Relaxed structures: I-42d CuInSe2(101) on F-43m AlSb(110)

3 cells of CuInSe2(101) on 4 of AlSb(110), with [13-1] along [1-1-1]; the film is strained by +0.5% and −5.0% in the plane and +2.1% along its normal. The learned potential PET-MAD placed the film on the substrate, for up to three pairs of terminations. DFT then relaxed up to 6 Å on each side of the interface, with the rest of the substrate held and the rest of the film rigid, and the same atoms of each slab alone.

The interface (44 Al, 30 Cu, 30 In, 44 Sb and 60 Se atoms), relaxed in r2SCAN+rVV10:
208
Lattice="8.7189 6.1652 0 -8.7189 6.1652 0 0 0 64" pbc="T T F"
Sb -2.184 1.735 7.361
Sb 2.175 1.735 7.361
Sb -2.184 7.9 7.361
Sb 2.175 7.9 7.361
Al -0.007 0.486 8.171
Al -4.366 6.652 8.171
Al -0.007 6.652 8.171
Al 4.353 6.652 8.171
Al -2.177 3.056 9.689
Al 2.182 3.056 9.689
Al -2.177 9.221 9.689
Al 2.182 9.221 9.689
Sb -4.357 4.606 9.827
Sb 0.002 4.606 9.827
Sb 4.361 4.606 9.827
Sb 0.002 10.772 9.827
Sb -2.178 1.57 11.942
Sb 2.181 1.571 11.942
Sb -2.178 7.736 11.942
Sb 2.181 7.736 11.942
Al -0.001 0.021 11.987
Al -4.36 6.186 11.987
Al -0.001 6.186 11.987
Al 4.359 6.186 11.987
Al -2.18 3.083 14.144
Al 2.18 3.083 14.144
Sb -4.359 4.624 14.144
Sb 0 4.624 14.144
Sb 4.359 4.624 14.144
Al -2.18 9.248 14.144
Al 2.18 9.248 14.144
Sb 0 10.789 14.144
Al 0 0 16.324
Sb -2.18 1.541 16.324
Sb 2.18 1.541 16.324
Al -4.359 6.165 16.324
Al 0 6.165 16.324
Al 4.359 6.165 16.324
Sb -2.18 7.706 16.324
Sb 2.18 7.707 16.324
Al -2.18 3.083 18.503
Al 2.18 3.083 18.503
Sb -4.359 4.624 18.503
Sb 0 4.624 18.503
Sb 4.359 4.624 18.503
Al -2.18 9.248 18.503
Al 2.18 9.248 18.503
Sb 0 10.789 18.503
Al 0 0 20.683
Sb -2.18 1.541 20.683
Sb 2.18 1.541 20.683
Al -4.359 6.165 20.683
Al 0 6.165 20.683
Al 4.359 6.165 20.683
Sb -2.18 7.706 20.683
Sb 2.18 7.707 20.683
Al -2.18 3.083 22.863
Al 2.18 3.083 22.863
Sb -4.359 4.624 22.863
Sb 0 4.624 22.863
Sb 4.359 4.624 22.863
Al -2.18 9.248 22.863
Al 2.18 9.248 22.863
Sb 0 10.789 22.863
Al -0.023 0.035 25.003
Sb -2.197 1.591 25.045
Al 4.378 6.175 25.009
Sb -2.199 7.631 24.983
Sb 2.201 7.694 25.009
Sb 2.167 1.534 25.055
Al -4.39 6.107 25.146
Al 0.009 6.156 25.055
Al -2.171 9.271 27.045
Sb 4.324 4.524 27.089
Sb 0.036 10.714 27.08
Al 2.061 3.13 27.198
Al 2.247 9.252 27.161
Al -2.21 3.02 27.31
Sb -0.083 4.689 27.284
Sb -4.36 4.696 27.505
Al 4.528 6.028 29.23
Sb 2.328 7.518 29.184
Al -0.035 12.207 29.236
Sb -2.12 7.823 29.266
Sb 1.936 1.634 29.415
Sb 6.548 7.629 29.442
Al -0.019 6.212 29.555
Al -4.444 6.544 29.646
Se -1.143 4.559 30.959
Se 0.546 10.566 31.006
Se 4.085 4.506 31.078
In 2.667 8.938 31.582
In 0.405 2.528 31.692
In -2.672 9.017 31.708
Se -4.381 6.877 32.237
Se 1.099 7.098 32.615
Se 7.181 7.189 32.664
In -2.673 5.083 33.059
In 2.847 5.34 33.23
In -0.155 11.372 33.381
Se -4.457 3.26 33.677
Se 1.584 3.185 33.941
Se -1.617 9.325 34.056
Cu -5.713 7.464 34.254
Cu 5.781 7.741 34.492
Cu -0.044 7.601 34.606
Se -7.045 5.665 35.141
Se 4.546 5.789 35.133
Se -1.265 5.628 35.16
Cu 0.122 3.753 35.738
Cu 3.056 9.943 35.694
Cu -3.021 9.996 35.866
Se -4.441 8.136 36.249
Se -1.473 2.064 36.318
Se 1.458 8.241 36.322
In 0.015 0.069 37.087
In -2.891 6.235 37.087
In 2.921 6.235 37.087
Se -4.566 4.378 37.759
Se 1.247 4.378 37.759
Se -1.659 10.543 37.759
In -2.888 2.52 38.432
In 2.924 2.52 38.432
In 0.018 8.685 38.432
Se -7.314 6.757 39.231
Se -1.501 6.757 39.231
Se 4.311 6.757 39.231
Cu -5.77 5.001 39.737
Cu 0.043 5.001 39.737
Cu 5.855 5.001 39.737
Se -1.312 3.153 40.404
Se -4.219 9.318 40.404
Se 1.594 9.318 40.404
Cu 0.041 1.303 41.069
Cu -2.866 7.468 41.069
Cu 2.947 7.468 41.069
Se -4.407 5.714 41.574
Se 1.406 5.715 41.574
Se 7.218 5.715 41.574
In -2.891 3.782 42.376
In 2.921 3.782 42.376
In 0.015 9.948 42.376
Se 1.247 1.926 43.047
Se -1.659 8.091 43.047
Se 4.153 8.091 43.047
In -5.795 6.233 43.72
In 0.018 6.233 43.72
In 5.83 6.233 43.72
Se -1.501 4.305 44.519
Se 4.311 4.305 44.519
Se 1.405 10.47 44.519
Cu 0.043 2.549 45.026
Cu -2.864 8.714 45.026
Cu 2.949 8.714 45.026
Se -4.219 6.866 45.692
Se 1.594 6.866 45.692
Se 7.406 6.866 45.692
Cu -2.866 5.016 46.358
Cu 2.947 5.016 46.358
Cu 0.041 11.182 46.358
Se -4.407 3.262 46.863
Se 1.406 3.262 46.863
Se -1.501 9.428 46.863
In -5.798 7.495 47.664
In 0.015 7.495 47.664
In 5.828 7.495 47.664
Se -7.472 5.639 48.336
Se -1.659 5.639 48.336
Se 4.153 5.639 48.336
In 0.018 3.781 49.009
In -2.889 9.946 49.009
In 2.924 9.946 49.009
Se -1.501 1.853 49.808
Se -4.407 8.018 49.808
Se 1.405 8.018 49.808
Cu 0.043 0.097 50.314
Cu -2.864 6.262 50.314
Cu 2.949 6.262 50.314
Se -4.219 4.414 50.98
Se 1.594 4.414 50.98
Se -1.312 10.579 50.98
Cu -2.866 2.564 51.647
Cu 2.947 2.564 51.647
Cu 0.041 8.729 51.647
Se -7.314 6.959 52.157
Se -1.501 6.959 52.157
Se 4.311 6.959 52.157
In -5.808 5.024 52.944
In 0.005 5.024 52.944
In 5.817 5.024 52.944
Se -1.585 3.067 53.593
Se 4.228 3.067 53.593
Se 1.321 9.232 53.593
In 0.134 1.259 54.412
In -2.773 7.424 54.412
In 3.04 7.424 54.412
Se -4.261 5.346 55.018
Se 1.552 5.346 55.018
Se 7.364 5.346 55.018
Cu -3.219 3.103 55.261
Cu 2.593 3.103 55.261
Cu -0.313 9.268 55.261
Cu -5.858 6.722 55.851
Cu -0.045 6.722 55.851
Cu 5.767 6.722 55.851
Se 1.226 1.861 56.663
Se -1.68 8.026 56.663
Se 4.132 8.026 56.663

The strained slab of I-42d CuInSe2(101) alone (30 Cu, 30 In and 60 Se atoms), relaxed in r2SCAN+rVV10:
120
Lattice="8.7189 6.1652 0 -8.7189 6.1652 0 0 0 40.32" pbc="T T F"
Se -1.449 4.732 7.346
Se 4.364 4.732 7.346
Se 1.457 10.896 7.346
Se -4.687 6.963 8.582
Se 1.125 6.963 8.581
Se 6.938 6.963 8.582
In -0.4 2.917 8.701
In -3.306 9.082 8.701
In 2.507 9.081 8.7
In -2.937 5.259 9.356
In 2.876 5.26 9.356
In -0.031 11.424 9.357
Se -4.266 3.195 10.315
Se 1.546 3.196 10.315
Se -1.36 9.36 10.315
Cu -5.674 7.484 10.681
Cu 0.139 7.484 10.681
Cu 5.952 7.484 10.681
Se -7.15 5.715 11.39
Se -1.338 5.715 11.39
Se 4.475 5.715 11.39
Cu 0.003 3.834 12.025
Cu -2.903 10 12.026
Cu 2.909 10 12.026
Se -1.494 2.039 12.579
Se -4.4 8.204 12.579
Se 1.412 8.204 12.579
In -0.014 0.065 13.373
In -2.92 6.23 13.373
In 2.893 6.23 13.373
Se -4.594 4.374 14.045
Se 1.218 4.374 14.045
Se -1.688 10.539 14.045
In -2.917 2.515 14.718
In 2.895 2.515 14.718
In -0.011 8.681 14.718
Se -7.343 6.753 15.517
Se -1.53 6.753 15.517
Se 4.283 6.753 15.517
Cu -5.799 4.997 16.023
Cu 0.014 4.997 16.023
Cu 5.826 4.997 16.023
Se -1.341 3.149 16.689
Se -4.247 9.314 16.689
Se 1.565 9.314 16.689
Cu 0.012 1.299 17.355
Cu -2.894 7.464 17.355
Cu 2.918 7.464 17.355
Se -4.436 5.71 17.86
Se 1.377 5.71 17.86
Se 7.19 5.71 17.86
In -2.92 3.778 18.661
In 2.893 3.778 18.661
In -0.014 9.943 18.661
Se 1.218 1.921 19.333
Se -1.688 8.087 19.333
Se 4.125 8.087 19.333
In -5.823 6.228 20.006
In -0.011 6.228 20.006
In 5.802 6.228 20.006
Se -1.53 4.301 20.805
Se 4.283 4.301 20.805
Se 1.376 10.466 20.805
Cu 0.014 2.544 21.311
Cu -2.892 8.71 21.311
Cu 2.92 8.71 21.311
Se -4.247 6.862 21.978
Se 1.565 6.862 21.978
Se 7.378 6.862 21.978
Cu -2.894 5.012 22.644
Cu 2.918 5.012 22.644
Cu 0.012 11.177 22.644
Se -4.436 3.258 23.149
Se 1.377 3.258 23.149
Se -1.529 9.423 23.149
In -5.826 7.491 23.95
In -0.014 7.491 23.95
In 5.799 7.491 23.95
Se -7.501 5.634 24.622
Se -1.688 5.635 24.622
Se 4.125 5.635 24.622
In -0.011 3.776 25.295
In -2.917 9.941 25.295
In 2.895 9.941 25.295
Se -1.53 1.849 26.094
Se -4.436 8.014 26.094
Se 1.376 8.014 26.094
Cu 0.014 0.092 26.6
Cu -2.892 6.258 26.6
Cu 2.92 6.258 26.6
Se -4.247 4.41 27.267
Se 1.565 4.41 27.267
Se -1.341 10.575 27.267
Cu -2.894 2.56 27.932
Cu 2.918 2.56 27.932
Cu 0.012 8.725 27.932
Se -7.343 6.954 28.443
Se -1.53 6.954 28.443
Se 4.282 6.954 28.443
In -5.837 5.02 29.23
In -0.024 5.02 29.23
In 5.788 5.02 29.23
Se -1.613 3.062 29.879
Se 4.199 3.062 29.879
Se 1.293 9.227 29.879
In 0.105 1.255 30.698
In -2.801 7.42 30.698
In 3.011 7.42 30.698
Se -4.289 5.342 31.303
Se 1.523 5.342 31.303
Se 7.336 5.342 31.303
Cu -3.248 3.099 31.547
Cu 2.565 3.099 31.547
Cu -0.342 9.264 31.547
Cu -5.886 6.718 32.137
Cu -0.074 6.718 32.137
Cu 5.739 6.718 32.137
Se 1.197 1.857 32.949
Se -1.709 8.022 32.949
Se 4.104 8.022 32.949

The interface (44 Al, 30 Cu, 30 In, 44 Sb and 60 Se atoms), relaxed in r2SCAN+rVV10:
208
Lattice="8.7189 6.1652 0 -8.7189 6.1652 0 0 0 64" pbc="T T F"
Sb -2.184 1.735 7.453
Sb 2.175 1.735 7.453
Sb -2.184 7.9 7.453
Sb 2.175 7.9 7.453
Al -0.007 0.486 8.263
Al -4.366 6.652 8.263
Al -0.007 6.652 8.263
Al 4.353 6.652 8.263
Al -2.177 3.056 9.78
Al 2.182 3.056 9.78
Al -2.177 9.221 9.78
Al 2.182 9.221 9.78
Sb -4.357 4.606 9.919
Sb 0.002 4.606 9.919
Sb 4.361 4.606 9.919
Sb 0.002 10.772 9.919
Sb -2.178 1.57 12.033
Sb 2.181 1.571 12.033
Sb -2.178 7.736 12.033
Sb 2.181 7.736 12.033
Al -0.001 0.021 12.079
Al -4.36 6.186 12.079
Al -0.001 6.186 12.079
Al 4.359 6.186 12.079
Al -2.18 3.083 14.236
Al 2.18 3.083 14.236
Sb -4.359 4.624 14.236
Sb 0 4.624 14.236
Sb 4.359 4.624 14.236
Al -2.18 9.248 14.236
Al 2.18 9.248 14.236
Sb 0 10.789 14.236
Al 0 0 16.416
Sb -2.18 1.541 16.416
Sb 2.18 1.541 16.416
Al -4.359 6.165 16.416
Al 0 6.165 16.416
Al 4.359 6.165 16.416
Sb -2.18 7.706 16.416
Sb 2.18 7.707 16.416
Al -2.18 3.083 18.595
Al 2.18 3.083 18.595
Sb -4.359 4.624 18.595
Sb 0 4.624 18.595
Sb 4.359 4.624 18.595
Al -2.18 9.248 18.595
Al 2.18 9.248 18.595
Sb 0 10.789 18.595
Al 0 0 20.775
Sb -2.18 1.541 20.775
Sb 2.18 1.541 20.775
Al -4.359 6.165 20.775
Al 0 6.165 20.775
Al 4.359 6.165 20.775
Sb -2.18 7.706 20.775
Sb 2.18 7.707 20.775
Al -2.18 3.083 22.955
Al 2.18 3.083 22.955
Sb -4.359 4.624 22.955
Sb 0 4.624 22.955
Sb 4.359 4.624 22.955
Al -2.18 9.248 22.955
Al 2.18 9.248 22.955
Sb 0 10.789 22.955
Al 0.009 0.055 25.078
Al -4.353 6.157 25.146
Al 4.334 6.184 25.101
Sb -2.17 7.689 25.11
Sb 2.141 7.675 25.081
Sb 6.527 7.698 25.124
Sb 2.192 1.563 25.154
Al -0.019 6.095 25.195
Al -2.138 9.39 27.147
Al 2.148 9.284 27.177
Sb 0.04 10.871 27.235
Sb -4.324 4.549 27.289
Sb 4.318 4.643 27.263
Al -2.232 2.941 27.387
Al 2.209 3.055 27.385
Sb -0.062 4.519 27.44
Al -0.228 6.549 29.158
Al -4.115 6.186 29.365
Al 4.048 6.211 29.393
Sb 2.008 7.849 29.358
Sb -2.303 8.129 29.447
Al -8.69 6.157 29.463
Sb 6.432 7.469 29.542
Sb -6.375 7.586 29.517
Cu -4.659 8.714 31.147
Cu 1.779 9.446 31.23
Cu -1.91 2.986 31.331
Se -2.808 5.166 31.273
Se 3.817 4.996 31.47
Se 0.558 11.363 31.612
Cu -1.267 7.03 31.657
Cu 5.132 7.155 31.846
Cu -6.749 7.362 32.053
Se 0.191 2.806 32.5
Se 3.425 8.736 32.744
Se -2.76 8.665 32.771
In 1.809 4.767 33.134
In -1.263 10.714 33.349
In -4.092 4.729 33.493
Se 0.06 6.6 33.723
Se -5.8 6.579 34.092
Se 5.995 6.561 34.053
In -1.105 2.31 34.697
In 1.741 8.365 34.688
In -4.199 8.454 34.885
Se 3.058 4.326 35.44
Se -2.577 4.273 35.55
Se 0.239 10.316 35.473
Cu -1.023 6.082 35.879
Cu 4.686 6.008 35.994
Cu -7.03 5.946 36.058
Se 0.451 1.722 36.675
Se -2.455 7.887 36.675
Se 3.357 7.887 36.675
Cu -4.009 3.571 37.34
Cu 1.804 3.571 37.34
Cu -1.102 9.737 37.34
Se -5.55 5.325 37.845
Se 0.263 5.325 37.845
Se 6.075 5.325 37.845
In -1.128 1.092 38.646
In -4.034 7.257 38.646
In 1.778 7.258 38.646
Se -2.802 2.949 39.318
Se 3.01 2.949 39.318
Se 0.104 9.114 39.318
In -1.125 4.807 39.991
In 4.687 4.807 39.991
In 1.781 10.972 39.991
Se 0.262 0.57 40.79
Se -2.644 6.735 40.79
Se 3.168 6.735 40.79
Cu 1.806 2.326 41.297
Cu -1.1 8.491 41.297
Cu 4.712 8.491 41.297
Se -5.362 4.174 41.963
Se 0.451 4.174 41.963
Se -2.455 10.339 41.963
Cu -4.009 6.024 42.629
Cu 1.804 6.024 42.629
Cu 7.617 6.024 42.629
Se -5.55 7.777 43.134
Se 0.263 7.777 43.134
Se 6.075 7.777 43.134
In -1.128 3.544 43.935
In 4.685 3.544 43.935
In 1.778 9.71 43.935
Se -2.802 5.401 44.607
Se 3.01 5.401 44.607
Se 0.104 11.566 44.607
In -6.938 7.259 45.28
In -1.125 7.259 45.28
In 4.687 7.259 45.28
Se 0.262 3.022 46.079
Se -2.644 9.187 46.079
Se 3.168 9.187 46.079
Cu -4.007 4.778 46.585
Cu 1.806 4.778 46.585
Cu -1.1 10.943 46.585
Se -5.362 6.626 47.252
Se 0.451 6.626 47.252
Se 6.263 6.626 47.252
Cu -1.102 2.311 47.917
Cu -4.009 8.476 47.917
Cu 1.804 8.476 47.917
Se -2.644 4.064 48.422
Se 3.169 4.064 48.422
Se 0.263 10.23 48.422
In -6.941 5.996 49.223
In -1.128 5.997 49.223
In 4.685 5.997 49.223
Se 0.104 1.688 49.895
Se -2.802 7.853 49.895
Se 3.01 7.853 49.895
In -4.031 3.546 50.568
In 1.781 3.546 50.568
In -1.125 9.711 50.568
Se -5.514 5.517 51.352
Se 0.299 5.517 51.352
Se 6.111 5.517 51.352
Cu -1.135 1.159 51.911
Cu -4.041 7.324 51.911
Cu 1.772 7.324 51.911
Se -2.45 3.047 52.554
Se 3.362 3.047 52.554
Se 0.456 9.212 52.554
Cu -6.768 4.811 53.271
Cu -0.956 4.811 53.271
Cu 4.857 4.811 53.271
Se 0.431 0.513 53.611
Se -2.476 6.679 53.611
Se 3.337 6.679 53.611
In 1.754 2.57 54.575
In -1.153 8.735 54.575
In 4.66 8.735 54.575
In -4.439 6.397 55.2
In 1.373 6.397 55.2
In 7.186 6.397 55.2
Se -5.795 4.272 55.373
Se 0.018 4.272 55.373
Se 5.83 4.272 55.373
Se -2.541 2.061 56.564
Se -5.447 8.226 56.564
Se 0.366 8.226 56.564

The strained slab of I-42d CuInSe2(101) alone (30 Cu, 30 In and 60 Se atoms), relaxed in r2SCAN+rVV10:
120
Lattice="8.7189 6.1652 0 -8.7189 6.1652 0 0 0 40.32" pbc="T T F"
Se -2.836 5.331 7.369
Se 2.976 5.331 7.369
Se 0.07 11.496 7.369
Cu -1.21 4.004 8.149
Cu 4.602 4.004 8.149
Cu 1.695 10.169 8.149
Cu -7.285 6.56 8.783
Cu -1.472 6.559 8.783
Cu 4.34 6.559 8.783
Se 0.386 2.643 9.004
Se -2.52 8.808 9.004
Se 3.293 8.808 9.003
In -3.923 4.71 9.621
In 1.889 4.71 9.621
In -1.017 10.875 9.621
Se -5.656 6.504 10.446
Se 0.156 6.504 10.446
Se 5.969 6.504 10.446
In -1.151 2.303 11.09
In -4.058 8.468 11.09
In 1.755 8.468 11.09
Se -2.658 4.239 11.877
Se 3.155 4.239 11.877
Se 0.248 10.404 11.877
Cu -6.947 6.003 12.406
Cu -1.134 6.003 12.406
Cu 4.678 6.003 12.406
Se 0.448 1.722 13.056
Se -2.458 7.887 13.056
Se 3.354 7.887 13.056
Cu -4.012 3.571 13.722
Cu 1.801 3.571 13.722
Cu -1.105 9.736 13.722
Se -5.553 5.325 14.227
Se 0.26 5.325 14.227
Se 6.072 5.325 14.227
In -1.131 1.092 15.028
In -4.037 7.257 15.028
In 1.775 7.257 15.028
Se -2.805 2.949 15.7
Se 3.007 2.949 15.7
Se 0.101 9.114 15.7
In -1.128 4.807 16.373
In 4.684 4.807 16.373
In 1.778 10.972 16.373
Se 0.259 0.57 17.172
Se -2.647 6.735 17.172
Se 3.165 6.735 17.172
Cu 1.803 2.326 17.678
Cu -1.103 8.491 17.678
Cu 4.709 8.491 17.678
Se -5.365 4.174 18.345
Se 0.448 4.174 18.345
Se -2.458 10.339 18.345
Cu -4.012 6.023 19.011
Cu 1.801 6.023 19.011
Cu 7.614 6.023 19.011
Se -5.553 7.777 19.515
Se 0.26 7.777 19.515
Se 6.072 7.777 19.515
In -1.131 3.544 20.317
In 4.682 3.544 20.317
In 1.775 9.71 20.317
Se -2.805 5.401 20.988
Se 3.007 5.401 20.988
Se 0.101 11.566 20.988
In -6.941 7.259 21.661
In -1.128 7.259 21.661
In 4.684 7.259 21.661
Se 0.259 3.022 22.46
Se -2.647 9.187 22.46
Se 3.165 9.187 22.46
Cu -4.01 4.778 22.966
Cu 1.803 4.778 22.966
Cu -1.103 10.943 22.966
Se -5.365 6.626 23.633
Se 0.448 6.626 23.633
Se 6.26 6.626 23.633
Cu -1.105 2.31 24.299
Cu -4.012 8.476 24.299
Cu 1.801 8.476 24.299
Se -2.647 4.064 24.804
Se 3.166 4.064 24.804
Se 0.26 10.23 24.804
In -6.944 5.996 25.605
In -1.131 5.996 25.605
In 4.682 5.996 25.605
Se 0.101 1.688 26.277
Se -2.805 7.853 26.277
Se 3.007 7.853 26.277
In -4.035 3.546 26.95
In 1.778 3.546 26.95
In -1.128 9.711 26.95
Se -5.517 5.517 27.734
Se 0.296 5.517 27.734
Se 6.108 5.517 27.734
Cu -1.138 1.159 28.293
Cu -4.044 7.324 28.293
Cu 1.769 7.324 28.293
Se -2.453 3.047 28.935
Se 3.359 3.047 28.935
Se 0.453 9.212 28.935
Cu -6.771 4.811 29.653
Cu -0.959 4.811 29.653
Cu 4.854 4.811 29.653
Se 0.428 0.513 29.993
Se -2.479 6.679 29.993
Se 3.334 6.679 29.993
In 1.751 2.57 30.957
In -1.155 8.735 30.957
In 4.657 8.735 30.957
In -4.442 6.397 31.581
In 1.371 6.397 31.581
In 7.183 6.397 31.581
Se -5.798 4.272 31.755
Se 0.015 4.272 31.755
Se 5.827 4.272 31.755
Se -2.544 2.061 32.945
Se -5.45 8.226 32.945
Se 0.363 8.226 32.945
